Relaxed structures: CaBi2O6

In CaBi2O6, one Bi atom in 8 was replaced by Ti or Mo. All runs used one cell of 36 atoms, in which the atoms and the lattice relaxed.

CaBi2O6 (P42/mnm), relaxed in BEEF-vdW (VASP):
{"group": "P4_2/mnm", "cell": {"a": 5.113, "c": 10.313}, "sites": [["Bi", "4e", 0, 0, 0.3327], ["Ca", "2a", 0, 0, 0], ["O", "4g", 0.1826, 0.1826, 0.5], ["O", "8j", 0.2009, 0.2009, 0.1773]]}

CaBi2O6 (P42/mnm), relaxed in HSE06 (our DFT code):
{"group": "P4_2/mnm", "cell": {"a": 4.998, "c": 10.025}, "sites": [["Bi", "4e", 0, 0, 0.3327], ["Ca", "2a", 0, 0, 0], ["O", "4g", 0.1805, 0.1805, 0.5], ["O", "8j", 0.2032, 0.2032, 0.1801]]}

CaBi2O6 (P42/mnm), relaxed in LDA (SIESTA):
{"group": "P4_2/mnm", "cell": {"a": 4.994, "c": 10.265}, "sites": [["Bi", "4e", 0, 0, 0.3335], ["Ca", "2a", 0, 0, 0], ["O", "4g", 0.1858, 0.1858, 0.5], ["O", "8j", 0.1971, 0.1971, 0.1743]]}

Ti substituting for Bi in CaBi2O6 (P42/mnm), 1 in 8, relaxed in r2SCAN (our DFT code):
36
Lattice="-5.0001 -5.0001 0 4.9858 -4.9858 0 0.0072 4.9929 10.011" pbc="T T T"
O -1.596 -6.581 0.016
O -3.413 -3.413 0.006
O 1.581 -3.404 0.016
O -1.587 -1.587 0.006
Ca 0 0 0.111
Bi -2.5 -2.5 1.698
Bi 2.493 -2.493 1.695
O 0.998 -5.998 1.797
O -1.012 -3.988 1.797
O 3.986 -3.986 1.963
O 1 -1 1.963
O -1.484 -6.47 3.224
O -3.577 -3.577 3.164
O 1.469 -3.516 3.224
O -1.423 -1.423 3.164
Bi -0.007 -4.993 3.348
Ti 0 0 3.3
Ca -2.5 -2.5 4.95
O 0.873 -0.873 4.878
O -0.873 0.873 4.878
O 0.905 -5.905 5.02
O -0.92 -4.08 5.02
Ca 2.493 -2.493 4.992
Bi 0 0 6.584
Bi -0.007 -4.993 6.711
O 1.477 -3.508 6.782
O -1.498 -1.498 6.768
O 3.508 -1.477 6.782
O 1.498 1.498 6.768
O 1.006 -1.006 8.179
O -1.006 1.006 8.179
O -1.008 -3.992 8.274
Bi -2.5 -2.5 8.329
Bi 2.493 -2.493 8.334
O -3.992 -1.009 8.274
Ca 0 0 9.982

Ti substituting for Bi in CaBi2O6 (P42/mnm), 1 in 8, relaxed in PBEsol (our DFT code):
36
Lattice="-4.9998 -4.9998 0 4.985 -4.985 0 0.0074 4.9924 10.0204" pbc="T T T"
O -1.59 -6.575 0.016
O -3.419 -3.419 0.009
O 1.575 -3.41 0.016
O -1.581 -1.581 0.009
Ca 0 0 0.119
Bi -2.5 -2.5 1.704
Bi 2.493 -2.493 1.696
O 0.991 -5.991 1.785
O -1.006 -3.994 1.785
O 3.993 -3.993 1.969
O 0.992 -0.992 1.969
O -1.49 -6.475 3.24
O -3.577 -3.577 3.179
O 1.475 -3.51 3.24
O -1.423 -1.423 3.179
Ti 0 0 3.298
Bi -0.007 -4.992 3.352
Ca -2.5 -2.5 4.949
O 0.876 -0.876 4.869
O -0.876 0.876 4.869
O 0.911 -5.911 5.025
O -0.926 -4.074 5.025
Ca 2.493 -2.493 4.998
Bi 0 0 6.579
Bi -0.007 -4.992 6.718
O 1.483 -3.502 6.776
O -1.504 -1.504 6.759
O 3.502 -1.483 6.776
O 1.504 1.504 6.759
O 0.999 -0.999 8.195
O -0.999 0.999 8.195
O -1.002 -3.997 8.299
Bi -2.5 -2.5 8.337
Bi 2.493 -2.492 8.345
O -3.997 -1.002 8.299
Ca 0 0 9.987

Ti substituting for Bi in CaBi2O6 (P42/mnm), 1 in 8, relaxed in BEEF-vdW (VASP):
36
Lattice="-5.0972 -5.0972 0 5.0823 -5.0823 0 0.0075 5.0897 10.1985" pbc="T T T"
O -1.625 -6.707 0.022
O -3.482 -3.482 0.012
O 1.61 -3.472 0.022
O -1.616 -1.616 0.012
Ca 0 0 0.113
Bi -2.549 -2.549 1.736
Bi 2.541 -2.541 1.731
O 1.012 -6.109 1.818
O -1.026 -4.071 1.818
O 4.08 -4.08 2.004
O 1.003 -1.003 2.004
O -3.645 -3.645 3.246
O -1.452 -1.452 3.246
O -1.52 -6.602 3.296
O 1.505 -3.577 3.296
Ti 0 0 3.344
Bi -0.007 -5.09 3.407
Ca -2.549 -2.549 5.046
O 0.89 -0.89 4.951
O -0.89 0.89 4.951
O 0.925 -6.022 5.109
O -0.94 -4.157 5.109
Ca 2.541 -2.541 5.087
Bi 0 0 6.695
Bi -0.007 -5.09 6.837
O 1.511 -3.572 6.895
O -1.532 -1.532 6.881
O 3.572 -1.511 6.895
O 1.532 1.532 6.881
O 1.02 -1.02 8.342
O -1.02 1.02 8.342
O -1.023 -4.074 8.442
O -4.074 -1.023 8.442
Bi -2.549 -2.549 8.484
Bi 2.541 -2.541 8.492
Ca 0 0 10.165

Ti substituting for Bi in CaBi2O6 (P42/mnm), 1 in 8, relaxed in HSE06 (our DFT code):
36
Lattice="-4.9841 -4.9841 0 4.971 -4.971 0 0.0065 4.9775 9.9395" pbc="T T T"
O -1.598 -6.569 0.017
O -3.394 -3.394 0.001
O 1.585 -3.386 0.017
O -1.59 -1.59 0.001
Ca 0 0 0.104
Bi -2.492 -2.492 1.674
Bi 2.485 -2.485 1.682
O 1.003 -5.987 1.801
O -1.016 -3.968 1.801
O 3.968 -3.968 1.96
O 1.003 -1.003 1.96
O -3.57 -3.57 3.119
O -1.414 -1.414 3.119
O -1.474 -6.445 3.182
O 1.461 -3.51 3.182
Bi -0.007 -4.978 3.324
Ti 0 0 3.292
Ca -2.492 -2.492 4.921
O 0.864 -0.864 4.857
O -0.864 0.864 4.857
O 0.896 -5.88 4.982
O -0.909 -4.075 4.982
Ca 2.485 -2.485 4.954
Bi 0 0 6.549
Bi -0.007 -4.978 6.664
O 1.468 -3.503 6.744
O -1.488 -1.488 6.737
O 3.503 -1.468 6.744
O 1.488 1.488 6.737
O 1.009 -1.009 8.112
O -1.009 1.009 8.112
O -1.01 -3.974 8.199
O -3.974 -1.01 8.199
Bi -2.492 -2.492 8.267
Bi 2.485 -2.485 8.267
Ca 0 0 9.912

Ti substituting for Bi in CaBi2O6 (P42/mnm), 1 in 8, relaxed in LDA (SIESTA):
36
Lattice="-4.978 -4.978 0 4.9627 -4.9627 0 0.0077 4.9704 10.1275" pbc="T T T"
O -1.57 -6.533 0.019
O -3.417 -3.417 0.023
O 1.555 -3.408 0.019
O -1.561 -1.561 0.023
Ca 0 0 0.135
Bi -2.489 -2.489 1.738
Bi 2.481 -2.481 1.711
O 0.968 -5.946 1.772
O -0.983 -3.995 1.772
O 3.999 -3.999 1.985
O 0.964 -0.964 1.985
O -1.502 -6.465 3.31
O -3.566 -3.566 3.256
O 1.487 -3.476 3.31
O -1.412 -1.412 3.256
Ti 0 0 3.316
Bi -0.008 -4.97 3.394
O 0.88 -0.88 4.869
O -0.88 0.88 4.869
Ca -2.489 -2.489 4.99
O 0.92 -5.898 5.084
O -0.935 -4.043 5.084
Ca 2.481 -2.481 5.059
Bi 0 0 6.62
Bi -0.008 -4.97 6.794
O 1.493 -3.469 6.823
O -1.515 -1.515 6.79
O 3.469 -1.493 6.823
O 1.515 1.515 6.79
O 0.975 -0.975 8.298
O -0.975 0.975 8.298
O -0.981 -3.997 8.43
Bi -2.489 -2.489 8.429
O -3.997 -0.981 8.43
Bi 2.481 -2.481 8.451
Ca 0 0 10.086

Mo substituting for Bi in CaBi2O6 (P42/mnm), 1 in 8, relaxed in r2SCAN (our DFT code):
36
Lattice="-4.9972 -4.9972 0 5.0158 -5.0158 0 -0.0093 5.0065 10.0658" pbc="T T T"
O -3.414 -3.414 0.03
O -1.583 -1.583 0.03
O -1.581 -6.596 0.053
O 1.599 -3.417 0.053
Ca 0 0 0.06
Bi -2.499 -2.499 1.701
Bi 2.508 -2.508 1.707
O 1.033 -6.03 1.819
O -1.014 -3.983 1.819
O 4.049 -4.049 2.005
O 0.967 -0.967 2.005
O -1.482 -6.497 3.229
O -3.604 -3.604 3.223
O 1.5 -3.516 3.229
O -1.393 -1.393 3.223
Mo 0 0 3.308
Bi 0.009 -5.006 3.366
O 0.865 -0.865 4.814
O -0.865 0.865 4.814
O 0.927 -5.924 5.028
O -0.908 -4.089 5.028
Ca -2.499 -2.499 4.985
Ca 2.508 -2.508 5.024
Bi 0.009 -5.006 6.733
Bi 0 0 6.664
O 1.496 -3.52 6.81
O -1.486 -1.486 6.786
O 3.52 -1.496 6.81
O 1.486 1.486 6.786
O 1.018 -1.018 8.244
O -1.018 1.018 8.244
O -1.002 -3.995 8.305
O -3.995 -1.002 8.305
Bi -2.499 -2.499 8.374
Bi 2.508 -2.508 8.386
Ca 0 0 10.052

Mo substituting for Bi in CaBi2O6 (P42/mnm), 1 in 8, relaxed in PBEsol (our DFT code):
36
Lattice="-4.9957 -4.9957 0 5.0162 -5.0162 0 -0.0103 5.0059 10.0713" pbc="T T T"
O -1.574 -6.59 0.048
O -3.419 -3.419 0.03
O 1.594 -3.422 0.048
O -1.577 -1.577 0.03
Ca 0 0 0.068
Bi -2.498 -2.498 1.704
Bi 2.508 -2.508 1.704
O 1.028 -6.024 1.807
O -1.008 -3.988 1.807
O 4.053 -4.053 2.007
O 0.963 -0.963 2.007
O -1.486 -6.502 3.242
O -3.603 -3.603 3.236
O 1.506 -3.51 3.242
O -1.393 -1.393 3.236
Mo 0 0 3.308
Bi 0.01 -5.006 3.37
O 0.867 -0.867 4.811
O -0.867 0.867 4.811
O 0.933 -5.929 5.035
O -0.913 -4.083 5.035
Ca -2.498 -2.498 4.983
Ca 2.508 -2.508 5.027
Bi 0.01 -5.006 6.74
Bi 0 0 6.662
O 1.503 -3.514 6.802
O -1.493 -1.493 6.775
O 3.514 -1.503 6.802
O 1.493 1.493 6.775
O -0.995 -4.001 8.326
O -4.001 -0.995 8.326
O 1.011 -1.011 8.257
O -1.011 1.011 8.257
Bi -2.498 -2.498 8.377
Bi 2.508 -2.508 8.392
Ca 0 0 10.056

Mo substituting for Bi in CaBi2O6 (P42/mnm), 1 in 8, relaxed in BEEF-vdW (VASP):
36
Lattice="-5.0904 -5.0904 0 5.116 -5.116 0 -0.0128 5.1032 10.2412" pbc="T T T"
O -3.481 -3.481 0.027
O -1.609 -1.609 0.027
O -1.604 -6.72 0.052
O 1.63 -3.486 0.052
Ca 0 0 0.064
Bi 2.558 -2.558 1.737
Bi -2.545 -2.545 1.733
O 1.051 -6.142 1.836
O -1.026 -4.065 1.836
O 4.145 -4.145 2.056
O 0.971 -0.971 2.056
O -1.512 -6.628 3.295
O -3.675 -3.675 3.301
O 1.538 -3.578 3.295
O -1.415 -1.415 3.301
Bi 0.013 -5.103 3.422
Mo 0 0 3.357
O 0.879 -0.879 4.894
O -0.879 0.879 4.894
O 0.951 -6.041 5.116
O -0.925 -4.165 5.116
Ca 2.558 -2.558 5.109
Ca -2.545 -2.545 5.068
Bi 0 0 6.772
Bi 0.013 -5.103 6.853
O 1.533 -3.583 6.913
O -1.52 -1.52 6.888
O 3.583 -1.533 6.913
O 1.52 1.52 6.888
O 1.03 -1.03 8.395
O -1.03 1.03 8.395
O -1.014 -4.077 8.466
Bi 2.558 -2.558 8.527
Bi -2.545 -2.545 8.513
O -4.077 -1.014 8.466
Ca 0 0 10.224

Mo substituting for Bi in CaBi2O6 (P42/mnm), 1 in 8, relaxed in LDA (SIESTA):
36
Lattice="-4.9703 -4.9703 0 4.978 -4.978 0 -0.0039 4.9742 10.186" pbc="T T T"
O -1.558 -6.536 0.035
O -3.415 -3.415 0.042
O 1.566 -3.412 0.035
O -1.555 -1.555 0.042
Ca 0 0 0.096
Bi -2.485 -2.485 1.735
Bi 2.489 -2.489 1.716
O 0.991 -5.961 1.797
O -0.983 -3.987 1.797
O 4.035 -4.035 1.994
O 0.943 -0.943 1.994
O -1.498 -6.476 3.315
O -3.575 -3.575 3.291
O 1.506 -3.472 3.315
O -1.395 -1.395 3.291
Bi 0.004 -4.974 3.418
Mo 0 0 3.35
O 0.88 -0.88 4.788
O -0.88 0.88 4.788
Ca -2.485 -2.485 5.02
O 0.934 -5.904 5.107
O -0.926 -4.044 5.107
Ca 2.489 -2.489 5.085
Bi 0 0 6.724
Bi 0.004 -4.974 6.828
O -1.517 -1.517 6.826
O 1.517 1.517 6.826
O 1.51 -3.468 6.858
O 3.468 -1.51 6.858
O 0.988 -0.988 8.395
O -0.988 0.988 8.395
O -0.971 -4 8.471
Bi -2.485 -2.485 8.48
Bi 2.489 -2.489 8.512
O -4 -0.971 8.471
Ca 0 0 10.172
